Relaxed structures from a DFT study of these cases:
- interstitial Zr in Zr2Si (I4/mcm)
- Zr vacancy in Zr2Si (I4/mcm)
- Si vacancy in Zr2Si (I4/mcm)
- Zr on Si's site in Zr2Si (I4/mcm)
- interstitial Si in Zr2Si (I4/mcm)
- Si on Zr's site in Zr2Si (I4/mcm)

They can include metastable forms and reference structures, such as a clean host or a free molecule. Learned potentials proposed many of the starting structures, and made any amorphous part.

A periodic cell (Si33Zr63), relaxed in r2SCAN:
96
Lattice="0 13.2574 0 -13.2574 0 0 -6.6287 6.6287 10.5964" pbc="T T T"
Zr -10.98 1.042 -0.001
Zr -4.325 1.013 -0.001
Zr -7.659 2.296 -0.001
Zr -1.026 2.256 -0.001
Zr -12.211 4.36 -0.001
Zr -8.921 5.607 -0.001
Zr -2.254 5.561 -0.001
Zr -10.998 7.69 -0.001
Zr -1.044 8.891 -0.001
Zr -12.211 10.985 -0.001
Zr -5.575 10.988 -0.001
Zr -8.892 12.215 -0.001
Zr -2.25 12.2 -0.001
Si -9.942 3.312 1.312
Si -3.261 3.274 1.332
Si -13.257 6.627 1.325
Si -6.685 6.694 1.346
Si -3.308 9.934 1.321
Si -9.947 9.952 1.329
Si -13.244 13.249 1.33
Si -6.622 13.265 1.31
Zr -5.569 2.284 2.601
Zr -14.292 4.351 2.647
Zr -7.668 4.373 2.595
Zr -4.396 5.537 2.571
Zr -2.282 7.653 2.64
Zr -5.577 8.896 2.645
Zr -4.355 12.205 2.646
Zr -8.886 14.309 2.64
Zr -12.198 2.262 2.656
Zr -10.991 5.58 2.651
Zr -8.919 7.685 2.658
Zr -12.211 8.898 2.654
Zr -14.295 10.982 2.655
Zr -7.672 10.995 2.653
Zr -10.979 12.215 2.661
Zr -2.249 14.286 2.657
Si -9.927 3.317 3.967
Si -3.306 3.305 3.955
Si -13.257 6.632 3.974
Si -6.634 6.621 3.958
Si -9.944 9.949 3.985
Si -3.304 9.936 3.972
Si -13.246 13.248 3.983
Si -6.617 13.268 3.961
Zr -12.207 4.358 5.3
Zr -5.58 4.355 5.264
Zr -15.527 5.583 5.283
Zr -8.891 5.58 5.292
Zr -10.984 7.676 5.307
Zr -4.354 7.663 5.281
Zr -14.293 8.9 5.307
Zr -7.668 8.895 5.294
Zr -12.209 10.984 5.33
Zr -5.579 10.987 5.294
Zr -15.52 12.209 5.302
Zr -8.899 12.212 5.311
Zr -10.983 14.292 5.313
Zr -4.356 14.305 5.288
Zr -14.297 15.523 5.3
Zr -7.665 15.528 5.287
Si -13.246 6.64 6.633
Si -6.618 6.619 6.612
Si -16.556 9.946 6.627
Si -9.935 9.934 6.639
Si -13.263 13.25 6.637
Si -6.628 13.261 6.62
Si -16.573 16.578 6.609
Si -9.933 16.564 6.623
Zr -17.608 5.587 7.934
Zr -10.984 5.576 7.949
Zr -8.878 7.657 7.938
Zr -5.569 8.891 7.938
Zr -7.663 10.98 7.947
Zr -17.62 12.209 7.944
Zr -15.548 14.314 7.936
Zr -12.206 15.525 7.949
Zr -5.583 15.527 7.941
Zr -14.301 17.624 7.941
Zr -7.666 17.61 7.94
Zr -15.515 7.68 7.955
Zr -12.197 8.913 7.994
Zr -14.296 11.001 7.999
Zr -11.025 12.165 8.023
Zr -8.911 14.282 7.955
Si -13.314 13.323 9.248
Si -13.25 6.636 9.284
Si -6.615 6.62 9.264
Si -16.571 9.941 9.283
Si -9.89 9.903 9.263
Si -6.629 13.256 9.269
Si -16.576 16.581 9.265
Si -9.937 16.562 9.273
Si -12.628 11.172 10.595
Zr -11.006 14.292 10.595
Zr -14.313 15.537 10.595

A periodic cell (Si31Zr65), relaxed in r2SCAN:
96
Lattice="0 13.2574 0 -13.2574 0 0 -6.6287 6.6287 10.5964" pbc="T T T"
Zr -10.996 1.053 0.002
Zr -12.219 4.362 0.001
Zr -5.576 4.368 0.002
Zr -2.267 5.59 0.001
Zr -10.991 7.667 0.001
Zr -7.682 8.89 0.002
Zr -1.039 8.896 0.001
Zr -2.261 12.205 0.002
Si -9.956 3.327 1.324
Si -3.302 3.327 1.324
Si -13.258 6.629 1.324
Si -6.629 6.629 1.324
Si -9.956 9.931 1.324
Si -3.302 9.93 1.324
Si -13.258 13.257 1.324
Zr -6.627 13.259 1.324
Zr -14.296 4.362 2.648
Zr -7.682 4.368 2.647
Zr -10.991 5.59 2.648
Zr -2.267 7.667 2.648
Zr -12.219 8.896 2.648
Zr -5.576 8.89 2.647
Zr -10.997 12.205 2.647
Zr -2.261 14.31 2.647
Zr -12.209 2.268 2.651
Zr -5.541 2.316 2.717
Zr -4.361 5.58 2.651
Zr -8.897 7.677 2.651
Zr -7.717 10.944 2.716
Zr -14.306 10.989 2.651
Zr -4.314 12.169 2.717
Zr -8.943 14.345 2.716
Si -9.949 3.336 3.989
Si -3.292 3.32 3.989
Si -13.258 6.629 3.972
Si -6.629 6.629 3.974
Si -9.965 9.938 3.989
Si -3.309 9.921 3.989
Si -13.258 13.258 3.974
Si -6.629 13.257 4.045
Zr -12.216 4.365 5.293
Zr -5.577 4.362 5.298
Zr -15.522 5.587 5.293
Zr -8.896 5.591 5.301
Zr -10.993 7.67 5.293
Zr -4.361 7.666 5.301
Zr -14.299 8.893 5.293
Zr -7.681 8.896 5.298
Zr -12.22 10.99 5.301
Zr -5.584 10.969 5.318
Zr -15.524 12.205 5.298
Zr -8.918 12.213 5.319
Zr -10.991 14.31 5.298
Zr -4.34 14.302 5.318
Zr -14.295 15.525 5.3
Zr -7.674 15.546 5.318
Si -13.258 6.629 6.614
Si -6.629 6.629 6.622
Si -16.575 9.94 6.623
Si -9.946 9.946 6.622
Si -13.258 13.258 6.622
Si -6.629 13.257 6.631
Si -16.569 16.569 6.622
Si -9.941 16.574 6.622
Zr -17.619 5.577 7.947
Zr -10.969 5.584 7.927
Zr -15.546 7.674 7.927
Zr -8.895 7.681 7.947
Zr -12.213 8.917 7.927
Zr -5.591 8.896 7.945
Zr -14.31 10.991 7.947
Zr -10.99 12.22 7.944
Zr -15.525 14.295 7.944
Zr -12.206 15.524 7.947
Zr -14.303 17.597 7.926
Zr -7.667 17.619 7.944
Zr -7.67 10.993 7.952
Zr -17.622 12.216 7.952
Zr -8.893 14.299 7.952
Zr -5.587 15.522 7.952
Si -13.258 6.629 9.2
Si -6.629 6.629 9.271
Si -16.594 9.949 9.256
Si -9.937 9.965 9.256
Si -13.258 13.257 9.271
Si -6.629 13.258 9.273
Si -16.578 16.55 9.256
Si -9.921 16.566 9.256
Zr -10.942 7.717 10.528
Zr -14.346 8.943 10.528
Zr -12.17 17.572 10.529
Zr -15.571 18.798 10.529
Zr -7.677 8.897 10.594
Zr -15.526 12.209 10.594
Zr -10.99 14.306 10.594
Zr -18.838 17.618 10.594

A periodic cell (Si33Zr64), relaxed in r2SCAN:
97
Lattice="0 13.2574 0 -13.2574 0 0 -6.6287 6.6287 10.5964" pbc="T T T"
Zr -4.371 1.056 0.002
Zr -7.719 2.218 0.048
Zr -1.04 2.268 0.005
Zr -5.583 4.348 0.008
Zr -12.207 4.356 0.013
Zr -8.889 5.566 0.003
Zr -2.272 5.584 0.004
Zr -11 7.629 0.003
Zr -2.262 12.221 0.007
Si -3.312 3.313 1.323
Si -13.268 6.629 1.322
Si -6.618 6.628 1.322
Si -9.942 9.915 1.281
Si -3.311 9.944 1.32
Si -13.228 13.257 1.322
Si -9.049 13.256 1.322
Si -6.602 13.257 1.321
Si -9.942 3.343 1.362
Zr -14.302 4.362 2.645
Zr -11 5.628 2.641
Zr -4.356 5.58 2.649
Zr -8.889 7.691 2.64
Zr -2.272 7.673 2.639
Zr -12.207 8.901 2.631
Zr -5.583 8.908 2.636
Zr -14.297 10.989 2.638
Zr -7.719 11.039 2.596
Zr -4.371 12.201 2.641
Zr -2.262 14.293 2.637
Zr -12.196 2.282 2.688
Zr -5.566 2.284 2.659
Zr -7.673 4.411 2.664
Zr -11.008 12.2 2.673
Zr -8.751 14.663 3.146
Si -3.311 3.299 3.966
Si -13.261 6.647 3.964
Si -6.621 6.651 3.975
Si -3.312 9.94 3.958
Si -9.935 9.958 3.958
Si -13.246 13.249 3.974
Si -6.587 13.242 4.038
Si -10.019 3.477 4.087
Zr -12.236 4.395 5.314
Zr -5.566 4.383 5.299
Zr -15.528 5.578 5.274
Zr -8.891 5.645 5.328
Zr -10.987 7.699 5.288
Zr -4.35 7.675 5.288
Zr -14.302 8.903 5.29
Zr -7.673 8.917 5.287
Zr -12.206 10.982 5.295
Zr -5.578 10.979 5.302
Zr -15.52 12.192 5.29
Zr -8.9 12.219 5.335
Zr -11.005 14.332 5.343
Zr -4.345 14.272 5.289
Zr -14.3 15.503 5.28
Zr -7.635 15.608 5.425
Si -13.245 6.65 6.602
Si -6.623 6.656 6.622
Si -16.569 9.936 6.615
Si -9.94 9.95 6.625
Si -13.252 13.23 6.619
Si -6.617 13.235 6.638
Si -16.584 16.516 6.584
Si -9.955 16.627 6.656
Zr -14.263 17.535 7.815
Zr -17.633 5.554 7.897
Zr -15.529 7.666 7.905
Zr -12.206 8.906 7.938
Zr -5.577 8.904 7.945
Zr -7.673 10.982 7.95
Zr -15.52 14.24 7.912
Zr -12.195 15.502 7.94
Zr -5.607 15.491 7.925
Zr -10.973 5.614 7.951
Zr -8.891 7.693 7.95
Zr -14.301 10.969 7.953
Zr -17.616 12.187 7.952
Zr -10.979 12.211 7.952
Zr -8.899 14.308 7.966
Zr -7.671 17.64 7.96
Si -13.215 6.643 9.201
Si -16.647 16.409 9.153
Si -6.617 6.637 9.266
Si -16.564 9.928 9.282
Si -9.941 9.945 9.282
Si -13.25 13.235 9.265
Si -6.633 13.239 9.276
Si -9.939 16.586 9.273
Zr -15.378 18.48 10.093
Zr -17.637 7.686 10.567
Zr -10.985 14.305 10.591
Zr -14.301 15.475 10.576
Zr -7.673 15.524 10.595
Zr -18.824 17.604 10.552
Zr -12.194 17.601 10.58

A periodic cell (Si33Zr64), relaxed in r2SCAN:
97
Lattice="0 13.2574 0 -13.2574 0 0 -6.6287 6.6287 10.5964" pbc="T T T"
Si -9.905 3.308 1.291
Si -13.255 6.617 1.32
Si -3.325 9.944 1.32
Si -6.631 13.295 1.293
Si -3.285 3.325 1.354
Si -6.617 6.657 1.353
Si -9.977 9.863 1.376
Si -13.341 13.221 1.38
Zr -11.005 12.195 2.627
Zr -12.208 2.26 2.656
Zr -5.552 2.289 2.689
Zr -14.288 4.36 2.658
Zr -7.652 4.389 2.688
Zr -10.988 5.581 2.653
Zr -4.333 5.609 2.681
Zr -8.897 7.649 2.66
Zr -2.263 7.679 2.653
Zr -12.23 8.88 2.657
Zr -5.582 8.911 2.658
Zr -14.321 10.969 2.658
Zr -7.682 10.993 2.655
Zr -4.36 12.211 2.654
Zr -8.868 14.33 2.656
Zr -2.294 14.303 2.661
Si -9.93 3.316 3.982
Si -3.301 3.326 3.983
Si -13.255 6.624 3.984
Si -6.616 6.64 3.982
Si -9.949 9.932 3.967
Si -3.318 9.944 3.985
Si -13.269 13.251 3.968
Si -6.625 13.27 3.982
Zr -12.212 4.359 5.296
Zr -5.579 4.363 5.298
Zr -15.524 5.586 5.308
Zr -8.898 5.584 5.294
Zr -10.986 7.673 5.297
Zr -4.356 7.675 5.308
Zr -14.296 8.903 5.291
Zr -7.673 8.898 5.296
Zr -12.208 10.992 5.295
Zr -5.583 10.988 5.297
Zr -15.527 12.213 5.299
Zr -8.895 12.215 5.284
Zr -10.985 14.304 5.285
Zr -4.357 14.302 5.295
Zr -14.302 15.527 5.297
Zr -7.667 15.532 5.302
Si -13.253 6.641 6.61
Si -6.64 6.622 6.625
Si -16.558 9.945 6.61
Si -9.93 9.955 6.609
Si -13.245 13.269 6.61
Si -6.626 13.252 6.609
Si -16.577 16.561 6.626
Si -9.947 16.572 6.608
Zr -10.989 5.582 7.939
Zr -15.497 7.701 7.936
Zr -8.923 7.674 7.932
Zr -12.181 8.918 7.904
Zr -5.579 8.888 7.937
Zr -14.281 11.018 7.904
Zr -7.659 10.989 7.935
Zr -17.617 12.21 7.939
Zr -10.962 12.238 7.912
Zr -15.525 14.278 7.933
Zr -8.892 14.308 7.939
Zr -12.211 15.54 7.935
Zr -5.601 15.508 7.936
Zr -14.311 17.622 7.938
Zr -7.692 17.598 7.935
Zr -17.634 5.566 7.966
Si -6.712 6.592 9.213
Si -9.914 9.954 9.239
Si -13.245 13.285 9.239
Si -16.606 16.491 9.216
Si -13.259 6.666 9.3
Si -16.534 9.937 9.302
Si -6.627 13.245 9.273
Si -9.954 16.573 9.273
Zr -17.958 7.692 10.595
Si -15.52 7.699 10.595
Zr -10.985 7.704 10.595
Zr -7.701 8.881 10.595
Zr -13.847 9.348 10.595
Zr -18.825 10.973 10.595
Zr -12.052 11.146 10.595
Zr -15.495 12.213 10.595
Zr -8.883 12.214 10.594
Zr -17.623 14.267 10.595
Zr -10.986 14.317 10.595
Zr -14.318 15.501 10.595
Zr -7.684 15.516 10.595
Zr -18.857 17.601 10.595
Zr -12.227 17.633 10.595
Zr -15.507 18.51 10.595
Zr -8.934 18.833 10.595

A periodic cell (Si32Zr65), relaxed in r2SCAN:
97
Lattice="0 13.2574 0 -13.2574 0 0 -6.6287 6.6287 10.5964" pbc="T T T"
Zr -11.01 1.023 0.011
Zr -4.368 1.044 0.041
Zr -12.24 4.362 0.023
Zr -8.9 5.576 0.041
Zr -2.231 5.606 0.049
Zr -10.975 7.673 0.004
Zr -4.338 7.713 0.049
Zr -1.022 8.922 0.031
Zr -5.582 10.962 0.023
Zr -8.921 12.191 0.011
Zr -2.271 12.227 0.003
Zr -5.555 4.389 0.193
Si -9.952 3.301 1.323
Si -13.245 6.643 1.335
Si -9.936 9.935 1.322
Si -3.301 9.956 1.335
Si -6.643 13.25 1.323
Si -13.266 13.266 1.323
Si -3.292 3.316 1.355
Si -6.628 6.652 1.355
Zr -12.212 2.274 2.648
Zr -12.208 8.897 2.649
Zr -14.304 10.994 2.649
Zr -7.67 10.99 2.648
Zr -10.982 12.219 2.633
Zr -8.892 14.309 2.65
Zr -5.579 2.269 2.652
Zr -14.299 4.361 2.653
Zr -7.676 4.365 2.652
Zr -10.99 5.582 2.65
Zr -4.354 5.59 2.668
Zr -8.898 7.674 2.65
Zr -2.264 7.68 2.651
Zr -5.583 8.903 2.653
Zr -4.362 12.211 2.65
Zr -2.27 14.303 2.65
Si -9.921 9.945 3.946
Si -13.257 13.281 3.946
Si -9.93 3.327 3.965
Si -3.307 3.307 3.978
Si -13.272 6.621 3.978
Si -6.637 6.637 3.978
Si -3.323 9.93 3.978
Si -6.617 13.271 3.965
Zr -12.183 11.018 5.107
Zr -12.211 4.333 5.277
Zr -5.578 4.366 5.306
Zr -15.55 5.563 5.29
Zr -8.9 5.598 5.297
Zr -10.997 7.673 5.26
Zr -4.381 7.652 5.29
Zr -14.293 8.908 5.338
Zr -7.69 8.903 5.302
Zr -5.611 10.991 5.277
Zr -15.529 12.205 5.26
Zr -8.86 12.234 5.252
Zr -10.967 14.342 5.252
Zr -4.346 14.302 5.297
Zr -14.299 15.511 5.302
Zr -7.65 15.551 5.27
Si -13.311 6.532 6.54
Si -16.669 9.89 6.54
Si -6.641 6.632 6.622
Si -9.962 9.998 6.647
Si -13.203 13.239 6.648
Si -6.603 13.265 6.595
Si -16.57 16.561 6.622
Si -9.936 16.598 6.595
Zr -17.63 5.571 7.949
Zr -11.021 5.554 7.949
Zr -15.542 7.659 7.949
Zr -8.892 7.687 7.949
Zr -12.143 8.43 7.949
Zr -5.617 8.886 7.949
Zr -12.296 10.905 7.948
Zr -7.655 11.012 7.949
Zr -14.771 11.058 7.949
Zr -17.647 12.18 7.949
Zr -10.545 12.656 7.949
Zr -15.514 14.309 7.949
Zr -8.74 14.461 7.949
Zr -12.189 15.546 7.949
Zr -5.569 15.529 7.949
Zr -14.315 17.584 7.949
Zr -7.673 17.632 7.949
Si -9.962 9.999 9.249
Si -13.203 13.239 9.249
Si -6.641 6.632 9.275
Si -6.603 13.265 9.302
Si -16.569 16.561 9.275
Si -9.936 16.598 9.302
Si -13.311 6.532 9.357
Si -16.669 9.89 9.357
Zr -14.293 8.908 10.559
Zr -7.69 8.903 10.595
Zr -14.299 15.511 10.595
Zr -18.835 17.624 10.591

A periodic cell (Si32Zr65), relaxed in r2SCAN:
97
Lattice="0 13.2574 0 -13.2574 0 0 -6.6287 6.6287 10.5964" pbc="T T T"
Zr -10.989 1.049 0.018
Zr -2.254 5.63 0.01
Zr -10.991 7.659 0.004
Zr -4.364 7.702 0.006
Zr -7.677 8.911 0.006
Zr -1.046 8.901 0.019
Zr -12.207 10.984 0.002
Zr -5.488 11.058 0.005
Si -9.956 3.341 1.324
Si -3.304 3.331 1.275
Si -13.248 6.628 1.323
Si -6.638 6.628 1.323
Si -9.956 9.916 1.322
Si -13.266 13.257 1.323
Zr -6.814 13.257 1.323
Si -4.17 13.257 1.323
Si -3.304 9.925 1.371
Zr -5.487 2.198 2.642
Zr -12.207 2.272 2.644
Zr -7.677 4.345 2.64
Zr -14.303 4.355 2.627
Zr -10.991 5.597 2.642
Zr -4.364 5.554 2.64
Zr -2.254 7.626 2.636
Zr -12.215 8.888 2.648
Zr -10.99 12.207 2.628
Zr -8.893 7.677 2.651
Zr -5.568 8.84 2.663
Zr -7.714 10.903 2.718
Zr -14.302 10.977 2.693
Zr -2.214 14.314 2.681
Zr -9.007 14.382 2.76
Zr -4.489 11.866 3.18
Si -3.301 3.292 3.965
Si -9.957 3.363 3.993
Si -13.258 6.611 3.966
Si -6.63 6.601 3.971
Si -9.964 9.948 3.985
Si -13.249 13.26 3.982
Si -3.227 9.773 4.081
Si -6.67 13.256 4.072
Zr -5.575 4.335 5.283
Zr -12.22 4.365 5.297
Zr -15.526 5.555 5.277
Zr -8.898 5.596 5.295
Zr -4.361 7.61 5.325
Zr -10.993 7.677 5.277
Zr -14.275 8.86 5.312
Zr -7.691 8.87 5.296
Zr -12.213 11.009 5.288
Zr -15.491 12.178 5.344
Zr -8.927 12.235 5.307
Zr -10.993 14.337 5.301
Zr -14.296 15.527 5.302
Zr -7.681 15.549 5.317
Zr -5.624 10.894 5.441
Zr -4.338 14.288 5.351
Si -13.275 6.608 6.601
Si -6.622 6.602 6.618
Si -16.558 9.893 6.65
Si -9.929 9.992 6.593
Si -13.25 13.283 6.625
Si -6.646 13.277 6.642
Si -16.57 16.553 6.621
Si -9.941 16.589 6.621
Zr -12.253 8.991 7.802
Zr -17.622 5.548 7.941
Zr -10.967 5.596 7.891
Zr -15.555 7.65 7.936
Zr -8.862 7.707 7.898
Zr -14.32 11.015 7.947
Zr -7.646 11.025 7.93
Zr -10.99 12.275 7.918
Zr -15.527 14.289 7.947
Zr -5.591 15.52 7.946
Zr -14.309 17.594 7.926
Zr -7.667 17.615 7.941
Zr -5.584 8.876 7.954
Zr -17.622 12.208 7.966
Zr -8.897 14.33 7.965
Zr -12.204 15.55 7.96
Si -13.299 6.629 9.171
Si -9.855 10.112 9.161
Si -16.586 16.522 9.249
Si -6.62 6.625 9.26
Si -16.593 9.937 9.257
Si -13.259 13.284 9.271
Si -6.629 13.274 9.277
Si -9.93 16.593 9.277
Zr -11.118 8.019 10.063
Zr -7.674 8.908 10.549
Zr -14.343 8.982 10.525
Zr -15.635 18.76 10.482
Zr -18.843 10.997 10.594
Zr -12.197 11.045 10.58
Zr -15.522 12.208 10.592
Zr -8.843 18.828 10.562

A periodic cell (Si32Zr65), relaxed in r2SCAN:
97
Lattice="0 13.2574 0 -13.2574 0 0 -6.6287 6.6287 10.5964" pbc="T T T"
Si -9.984 3.293 1.349
Si -3.384 3.319 1.297
Si -6.625 6.56 1.297
Si -9.946 9.926 1.323
Si -6.65 13.217 1.349
Si -13.275 13.255 1.323
Si -13.175 6.668 1.405
Si -3.276 10.026 1.405
Zr -12.241 2.256 2.648
Zr -2.294 7.649 2.607
Zr -8.897 7.655 2.643
Zr -7.687 10.96 2.648
Zr -11.009 12.192 2.639
Zr -2.288 14.304 2.643
Zr -5.62 2.216 2.693
Zr -7.727 4.324 2.693
Zr -14.316 4.353 2.685
Zr -10.976 5.568 2.668
Zr -12.206 8.906 2.655
Zr -5.59 8.886 2.685
Zr -14.295 10.995 2.655
Zr -4.376 12.225 2.668
Zr -8.937 14.264 2.675
Zr -4.403 5.54 2.838
Si -9.97 3.287 3.98
Si -3.33 3.277 3.999
Si -13.264 6.628 3.967
Si -6.666 6.613 3.999
Si -9.95 9.921 3.967
Si -3.315 9.937 3.967
Si -6.657 13.231 3.98
Si -13.28 13.252 3.967
Zr -12.225 4.347 5.295
Zr -5.605 4.339 5.311
Zr -15.54 5.564 5.296
Zr -8.917 5.569 5.297
Zr -11.004 7.655 5.292
Zr -4.379 7.661 5.296
Zr -14.323 8.878 5.294
Zr -7.689 8.884 5.295
Zr -12.233 10.968 5.277
Zr -5.597 10.975 5.295
Zr -15.546 12.197 5.292
Zr -8.911 12.193 5.293
Zr -11.008 14.29 5.293
Zr -4.375 14.284 5.297
Zr -14.317 15.512 5.295
Zr -7.695 15.506 5.295
Si -13.286 6.602 6.609
Si -6.651 6.623 6.622
Si -16.599 9.915 6.609
Si -9.959 9.906 6.59
Si -13.295 13.242 6.59
Si -6.635 13.257 6.622
Si -16.578 16.55 6.622
Si -9.944 16.566 6.622
Zr -11.032 12.169 7.751
Zr -11.005 5.596 7.922
Zr -15.565 7.636 7.914
Zr -8.917 7.675 7.946
Zr -12.248 8.845 7.896
Zr -5.612 8.885 7.941
Zr -14.356 10.952 7.896
Zr -7.687 10.982 7.904
Zr -17.605 12.196 7.922
Zr -15.526 14.284 7.946
Zr -12.219 15.514 7.904
Zr -5.577 15.535 7.934
Zr -14.316 17.589 7.941
Zr -7.666 17.624 7.934
Zr -17.638 5.563 7.95
Zr -8.923 14.278 7.983
Si -13.279 6.588 9.24
Si -16.613 9.922 9.24
Si -6.546 13.297 9.185
Si -9.904 16.655 9.184
Si -6.646 6.626 9.267
Si -10.012 9.947 9.292
Si -13.254 13.188 9.292
Si -16.575 16.555 9.267
Zr -11.027 7.641 10.593
Zr -17.646 7.658 10.593
Zr -14.476 8.725 10.593
Zr -7.702 8.878 10.593
Zr -12.671 10.53 10.592
Zr -18.826 11.007 10.593
Zr -8.444 12.129 10.593
Zr -15.561 12.175 10.593
Zr -10.92 12.281 10.592
Zr -17.598 14.301 10.593
Zr -11.072 14.757 10.593
Zr -14.323 15.499 10.593
Zr -7.673 15.528 10.593
Zr -18.843 17.615 10.593
Zr -12.194 17.632 10.593
Zr -15.543 18.812 10.593
Zr -8.9 18.86 10.593

A periodic cell (Si32Zr65), relaxed in r2SCAN:
97
Lattice="0 13.2574 0 -13.2574 0 0 -6.6287 6.6287 10.5964" pbc="T T T"
Zr -1.075 2.257 0.003
Zr -12.233 4.36 0.01
Zr -2.274 5.585 0.013
Zr -10.991 7.674 0.002
Zr -7.683 8.923 0.006
Zr -1.041 8.896 0.003
Zr -12.21 10.99 0.004
Zr -2.256 12.2 0.01
Si -5.894 2.81 1.251
Si -9.933 3.331 1.312
Si -3.338 3.306 1.308
Si -13.261 6.632 1.321
Si -6.64 6.636 1.317
Si -9.953 9.94 1.322
Si -3.303 9.931 1.327
Si -13.255 13.259 1.326
Zr -6.62 13.375 1.431
Zr -12.192 2.271 2.641
Zr -7.631 4.311 2.629
Zr -14.283 4.371 2.634
Zr -4.399 5.528 2.641
Zr -10.987 5.588 2.633
Zr -8.895 7.677 2.638
Zr -2.27 7.662 2.641
Zr -12.217 8.898 2.639
Zr -5.575 8.874 2.648
Zr -10.99 12.205 2.64
Zr -7.707 10.917 2.707
Zr -14.304 10.989 2.654
Zr -4.331 12.139 2.729
Zr -8.941 14.333 2.726
Zr -2.231 14.307 2.661
Zr -5.277 15.263 3.374
Si -9.921 3.348 3.973
Si -13.25 6.634 3.96
Si -6.633 6.599 3.956
Si -9.966 9.933 3.975
Si -3.312 9.908 3.99
Si -13.247 13.266 3.968
Si -3.182 3.398 4.085
Si -6.665 13.107 4.139
Zr -12.197 4.38 5.282
Zr -15.5 5.615 5.31
Zr -8.89 5.589 5.293
Zr -10.989 7.669 5.283
Zr -4.372 7.653 5.285
Zr -14.296 8.893 5.28
Zr -7.69 8.875 5.287
Zr -12.218 10.994 5.283
Zr -15.496 12.178 5.297
Zr -8.934 12.187 5.339
Zr -10.983 14.329 5.278
Zr -14.261 15.543 5.304
Zr -5.566 4.382 5.36
Zr -5.59 10.911 5.353
Zr -7.698 15.512 5.36
Zr -4.269 14.226 5.506
Si -13.244 6.634 6.607
Si -6.638 6.623 6.628
Si -16.584 9.924 6.616
Si -9.944 9.933 6.612
Si -13.251 13.293 6.6
Si -9.933 16.592 6.621
Si -6.652 13.209 6.669
Si -16.53 16.604 6.658
Zr -10.97 5.592 7.925
Zr -15.553 7.663 7.896
Zr -8.897 7.674 7.94
Zr -12.223 8.922 7.89
Zr -5.608 8.879 7.938
Zr -14.323 11.024 7.909
Zr -10.97 12.261 7.872
Zr -15.525 14.325 7.944
Zr -12.194 15.568 7.926
Zr -14.283 17.619 7.934
Zr -17.622 5.583 7.958
Zr -7.676 10.97 7.963
Zr -17.637 12.208 7.959
Zr -8.887 14.315 7.955
Zr -5.588 15.523 7.977
Zr -7.666 17.617 7.952
Si -13.261 6.621 9.238
Si -16.651 9.97 9.203
Si -9.927 9.963 9.211
Si -13.296 13.364 9.184
Si -6.635 6.626 9.28
Si -6.641 13.246 9.288
Si -16.567 16.573 9.271
Si -9.925 16.582 9.263
Zr -14.482 8.931 10.337
Zr -12.124 11.275 10.315
Zr -10.948 7.721 10.525
Zr -15.522 12.224 10.548
Zr -12.181 17.596 10.549
Zr -15.55 18.817 10.541
Zr -17.633 7.687 10.591
Zr -10.994 14.337 10.586
